Relaxed structures: Pnma Ca2Sn(100) on Cmcm CaSO4(010)

2 cells of Ca2Sn(100) on 2 of CaSO4(010), with [010] along [10-1]; the film is strained by +3.2% and −2.4% in the plane and −0.4% along its normal. The learned potential PET-MAD placed the film on the substrate, for up to three pairs of terminations. DFT then relaxed up to 6 Å on each side of the interface, with the rest of the substrate held and the rest of the film rigid, and the same atoms of each slab alone.

The interface (72 Ca, 96 O, 24 S and 24 Sn atoms), relaxed in r2SCAN+rVV10:
216
Lattice="6.9452 6.9712 0 -6.9452 6.9712 0 0 0 56" pbc="T T F"
O -4.704 8.713 6.599
O -2.249 8.717 6.589
O 2.242 8.713 6.599
O 4.696 8.717 6.589
S -3.473 8.713 7.396
S 3.472 8.713 7.396
Ca -0.003 1.737 7.477
Ca -0.003 8.708 7.477
O 0.01 4.022 7.685
O 0 6.422 7.68
O 0.01 10.993 7.685
O 0 13.393 7.68
O -3.467 7.513 8.301
O 3.478 7.513 8.301
O -3.47 9.911 8.304
O 3.475 9.911 8.304
S 0.001 5.223 8.527
S 0.001 12.194 8.527
Ca -3.475 5.225 8.796
Ca 3.47 5.225 8.796
O -1.192 5.22 9.427
O 1.187 5.23 9.437
O -1.192 12.192 9.427
O 1.187 12.201 9.437
O -1.188 1.74 9.673
O 1.19 1.741 9.672
O -1.188 8.712 9.673
O 1.19 8.712 9.672
S 0.001 1.741 10.549
Ca -3.473 8.712 10.48
S 0.001 8.713 10.549
Ca 3.472 8.712 10.48
O -3.472 4.044 10.883
O 3.473 4.044 10.883
O -3.473 6.409 10.88
O 3.473 6.409 10.88
O 0.001 0.558 11.434
O 0.002 2.925 11.434
O 0.001 7.529 11.434
O 0.002 9.896 11.434
Ca 0 5.228 11.727
Ca 0 12.199 11.727
S -3.473 5.227 11.773
S 3.473 5.227 11.773
O -4.661 5.228 12.639
O -2.284 5.228 12.639
O 2.284 5.228 12.639
O 4.661 5.228 12.639
O -4.661 8.714 12.773
O -2.284 8.714 12.773
O 2.284 8.714 12.773
O 4.661 8.714 12.773
Ca 0 1.743 13.629
S -3.473 8.714 13.646
Ca 0 8.714 13.629
S 3.473 8.714 13.646
O 0 4.049 13.972
O 0 6.408 13.972
O 0 11.02 13.972
O 0 13.379 13.972
O -3.473 7.534 14.53
O 3.473 7.535 14.53
O -3.473 9.894 14.53
O 3.473 9.894 14.53
Ca -3.473 5.228 14.873
S 0 5.228 14.856
Ca 3.473 5.228 14.873
S 0 12.2 14.856
O -1.188 5.228 15.729
O 1.188 5.228 15.729
O -1.188 12.2 15.729
O 1.188 12.2 15.729
O -1.188 1.743 15.863
O 1.188 1.743 15.863
O -1.188 8.714 15.863
O 1.188 8.714 15.863
S 0 1.743 16.736
Ca -3.473 8.714 16.719
S 0 8.714 16.736
Ca 3.473 8.714 16.719
O -3.473 4.049 17.062
O 3.473 4.049 17.062
O -3.473 6.408 17.062
O 3.473 6.408 17.062
O 0 0.563 17.62
O 0 2.922 17.62
O 0 7.535 17.62
O 0 9.894 17.62
S -3.473 5.228 17.946
S 3.473 5.228 17.946
Ca 0 5.228 17.963
Ca 0 12.2 17.963
O -4.661 5.228 18.819
O -2.284 5.228 18.819
O 2.284 5.228 18.819
O 4.661 5.228 18.819
O -4.661 8.714 18.953
O -2.284 8.714 18.953
O 2.284 8.714 18.953
O 4.661 8.714 18.953
S -3.472 8.719 19.824
S 3.473 8.714 19.824
Ca -0.017 1.715 19.862
Ca 0.017 8.739 19.86
O -0.022 11.014 20.112
O -0.002 13.388 20.121
O -0.021 4.035 20.17
O 0.03 6.411 20.183
O -3.463 7.548 20.727
O 3.469 7.537 20.718
O -3.483 9.896 20.723
O 3.484 9.892 20.711
Ca -3.525 5.235 20.981
Ca 3.515 5.232 21.027
S -0.009 12.197 21.03
S 0.001 5.219 21.064
O 1.204 12.185 21.842
O -1.193 5.245 21.932
O 1.194 5.178 21.938
O -1.217 12.203 21.853
O 1.188 8.774 22.244
O -1.177 1.686 22.342
O -1.177 8.79 22.392
O 1.188 1.675 22.452
Ca -3.467 8.735 22.855
Ca 3.477 8.716 22.863
O -3.492 4.046 23.048
O -3.615 6.434 23.146
O 3.461 6.427 23.132
O 3.582 4.049 23.245
S 0.059 8.778 23.207
S -0.034 1.64 23.29
S -3.519 5.209 23.952
O 0.11 7.537 24.045
S 3.499 5.278 24.059
O -0.092 0.466 24.174
O -0.072 2.84 24.188
Ca 0.011 5.19 24.202
O 0.139 9.904 24.155
O -2.254 5.243 24.727
O -4.625 5.08 24.909
O 2.251 5.25 24.861
O 4.617 5.402 25
Ca -0.01 12.221 25.293
Ca 0.41 8.377 26.313
Ca -0.338 2.084 26.544
Ca -3.106 4.762 26.788
Ca 3.092 5.555 27.038
Sn 3.459 8.699 27.598
Sn -0.06 5.226 27.75
Sn -1.63 10.419 27.899
Sn -5.324 6.952 27.965
Ca -2.271 7.502 28.7
Ca 1.238 10.893 28.827
Ca 5.594 6.675 29.546
Ca 1.954 3.081 29.559
Ca 1.282 7.336 30.029
Ca -2.089 3.85 30.104
Ca -4.867 6.598 31.148
Ca -1.418 10.094 31.124
Sn -0.106 1.818 31.871
Sn 3.367 5.303 31.871
Sn -1.844 7.046 31.895
Sn 1.629 10.532 31.895
Ca 0.349 4.843 32.612
Ca 3.821 8.329 32.612
Ca -3.928 9.145 33.655
Ca -0.455 12.631 33.655
Ca -3.101 4.811 34.045
Ca 0.372 8.296 34.045
Ca -0.427 2.14 35.092
Ca 3.045 5.625 35.092
Sn 0.03 5.16 35.828
Sn -5.181 6.904 35.807
Sn 3.502 8.645 35.828
Sn -1.708 10.389 35.807
Ca -2.164 7.365 36.543
Ca 1.309 10.85 36.543
Ca 2.11 3.067 37.593
Ca 5.583 6.553 37.593
Ca -2.191 3.916 37.983
Ca 1.281 7.401 37.983
Ca -4.861 6.585 39.022
Ca -1.388 10.07 39.022
Sn -0.106 1.818 39.742
Sn 3.367 5.303 39.742
Sn -1.844 7.046 39.767
Sn 1.629 10.532 39.767
Ca 0.349 4.843 40.483
Ca 3.821 8.329 40.483
Ca -3.928 9.145 41.526
Ca -0.455 12.631 41.526
Ca -3.101 4.811 41.917
Ca 0.372 8.296 41.917
Ca -0.427 2.14 42.964
Ca 3.045 5.625 42.964
Sn 0.03 5.16 43.699
Sn -5.181 6.904 43.678
Sn 3.502 8.645 43.699
Sn -1.708 10.389 43.678
Ca -2.155 7.355 44.393
Ca 1.318 10.841 44.393
Ca 2.13 3.062 45.471
Ca 5.603 6.547 45.471
Ca -2.177 3.895 45.944
Ca 1.296 7.38 45.944
Ca -4.734 6.466 46.812
Ca -1.262 9.951 46.812
Sn -1.776 6.99 47.569
Sn 1.696 10.475 47.569
Sn 0.005 1.704 47.89
Sn 3.478 5.189 47.89
Ca 0.318 4.868 48.544
Ca 3.791 8.353 48.544
Ca -3.905 9.116 49.059
Ca -0.433 12.601 49.059

The strained slab of Pnma Ca2Sn(100) alone (48 Ca and 24 Sn atoms), relaxed in r2SCAN+rVV10:
72
Lattice="6.9452 6.9712 0 -6.9452 6.9712 0 0 0 35.84" pbc="T T F"
Ca -3.1 4.834 6.634
Ca 0.373 8.32 6.634
Ca -0.383 2.115 7.131
Ca 3.088 5.601 7.135
Sn -0.069 5.279 7.816
Sn 3.405 8.765 7.816
Sn -5.231 6.966 8.13
Sn -1.759 10.45 8.129
Ca -2.277 7.493 8.864
Ca 1.195 10.98 8.865
Ca 2.104 3.101 9.743
Ca 5.576 6.591 9.743
Ca -2.188 3.919 10.229
Ca 1.285 7.407 10.231
Ca -4.863 6.608 11.294
Ca -1.39 10.094 11.292
Sn -0.093 1.826 12.004
Sn 3.379 5.312 12.004
Sn -1.831 7.055 12.028
Sn 1.641 10.54 12.028
Ca 0.361 4.851 12.744
Ca 3.834 8.337 12.744
Ca -3.915 9.154 13.787
Ca -0.443 12.639 13.787
Ca -3.088 4.819 14.178
Ca 0.384 8.304 14.178
Ca -0.415 2.148 15.225
Ca 3.057 5.633 15.225
Sn -5.168 6.912 15.939
Sn -1.696 10.398 15.939
Sn 0.042 5.168 15.96
Sn 3.515 8.653 15.96
Ca -2.151 7.373 16.676
Ca 1.321 10.858 16.676
Ca 2.122 3.075 17.726
Ca 5.595 6.561 17.726
Ca -2.179 3.924 18.115
Ca 1.294 7.409 18.115
Ca -4.848 6.593 19.155
Ca -1.376 10.079 19.155
Sn -0.093 1.826 19.875
Sn 3.379 5.312 19.875
Sn -1.831 7.055 19.9
Sn 1.641 10.54 19.9
Ca 0.361 4.851 20.616
Ca 3.834 8.337 20.616
Ca -3.915 9.154 21.659
Ca -0.443 12.639 21.659
Ca -3.088 4.819 22.049
Ca 0.384 8.304 22.049
Ca -0.415 2.148 23.096
Ca 3.057 5.633 23.096
Sn 0.042 5.168 23.832
Sn -5.168 6.912 23.811
Sn 3.515 8.653 23.832
Sn -1.696 10.398 23.811
Ca -2.143 7.363 24.526
Ca 1.33 10.849 24.526
Ca 2.143 3.07 25.604
Ca 5.615 6.555 25.604
Ca -2.164 3.903 26.077
Ca 1.308 7.388 26.077
Ca -4.722 6.474 26.945
Ca -1.249 9.959 26.945
Sn -1.764 6.998 27.701
Sn 1.709 10.483 27.701
Sn 0.018 1.712 28.023
Sn 3.49 5.197 28.023
Ca 0.331 4.876 28.677
Ca 3.803 8.361 28.677
Ca -3.893 9.124 29.191
Ca -0.42 12.609 29.191
